Relaxed crystal structures

Rb2PbCr2O8 (R-3m), relaxed in r2SCAN:
{"group": "R-3m", "cell": {"a": 5.766, "c": 21.775}, "sites": [["Rb", "6c", 0, 0, 0.1979], ["Pb", "3a", 0, 0, 0], ["Cr", "6c", 0, 0, 0.3969], ["O", "6c", 0, 0, 0.3228], ["O", "18h", 0.1566, 0.8434, 0.5786]]}

RbCrMo2O8 (P-3m1), relaxed in r2SCAN:
{"group": "P-3m1", "cell": {"a": 5.656, "c": 7.449}, "sites": [["Rb", "1b", 0, 0, 0.5], ["Cr", "1a", 0, 0, 0], ["Mo", "2d", "1/3", "2/3", 0.2283], ["O", "2d", "1/3", "2/3", 0.4595], ["O", "6i", 0.1607, 0.8393, 0.1547]]}

Rb3Y2CrO6 (C2/m), relaxed in r2SCAN:
{"group": "C2/m", "cell": {"a": 5.802, "b": 10.048, "c": 6.722, "beta": 106.67}, "sites": [["Cr", "2a", 0, 0, 0], ["Y", "4g", 0, 0.3332, 0], ["Rb", "2d", 0, 0.5, 0.5], ["Rb", "4h", 0, 0.1645, 0.5], ["O", "4i", 0.7481, 0, 0.1714], ["O", "8j", 0.2114, 0.1544, 0.171]]}

Rb2CrHf2O6 (C2/m), relaxed in r2SCAN:
{"group": "C2/m", "cell": {"a": 5.718, "b": 9.39, "c": 6.738, "beta": 104.88}, "sites": [["Cr", "2a", 0, 0, 0], ["Hf", "4g", 0, 0.3363, 0], ["Rb", "4h", 0, 0.1692, 0.5], ["O", "4i", 0.6673, 0, 0.1882], ["O", "8j", 0.215, 0.1675, 0.1532]]}

Rb3Cr(O2)4 (I-42m), relaxed in r2SCAN:
{"group": "I-42m", "cell": {"a": 6.981, "c": 7.786}, "sites": [["Cr", "2a", 0, 0, 0], ["Rb", "2b", 0, 0, 0.5], ["Rb", "4d", 0, 0.5, 0.25], ["O", "8i", 0.1288, 0.1288, 0.1756], ["O", "8i", 0.1975, 0.1975, 0.0138]]}

Rb2CrW2O8 (C2/m), relaxed in r2SCAN:
{"group": "C2/m", "cell": {"a": 10.954, "b": 5.777, "c": 7.515, "beta": 114.52}, "sites": [["Cr", "2a", 0, 0, 0], ["W", "4i", 0.4098, 0, 0.1791], ["Rb", "4i", 0.1812, 0, 0.562], ["O", "4i", 0.3516, 0, 0.3667], ["O", "4i", 0.2702, 0, -0.0446], ["O", "8j", 0.5104, 0.2555, 0.1968]]}

Rb2MgW2O8 (C2/m), relaxed in r2SCAN:
{"group": "C2/m", "cell": {"a": 9.229, "b": 6.043, "c": 8.64, "beta": 94.66}, "sites": [["Mg", "2a", 0, 0, 0], ["W", "4i", 0.3703, 0, 0.1723], ["Rb", "4i", 0.2514, 0, 0.6724], ["O", "4i", 0.2967, 0, 0.3548], ["O", "4i", 0.2253, 0, 0.0245], ["O", "8j", 0.4813, 0.2422, 0.1645]]}
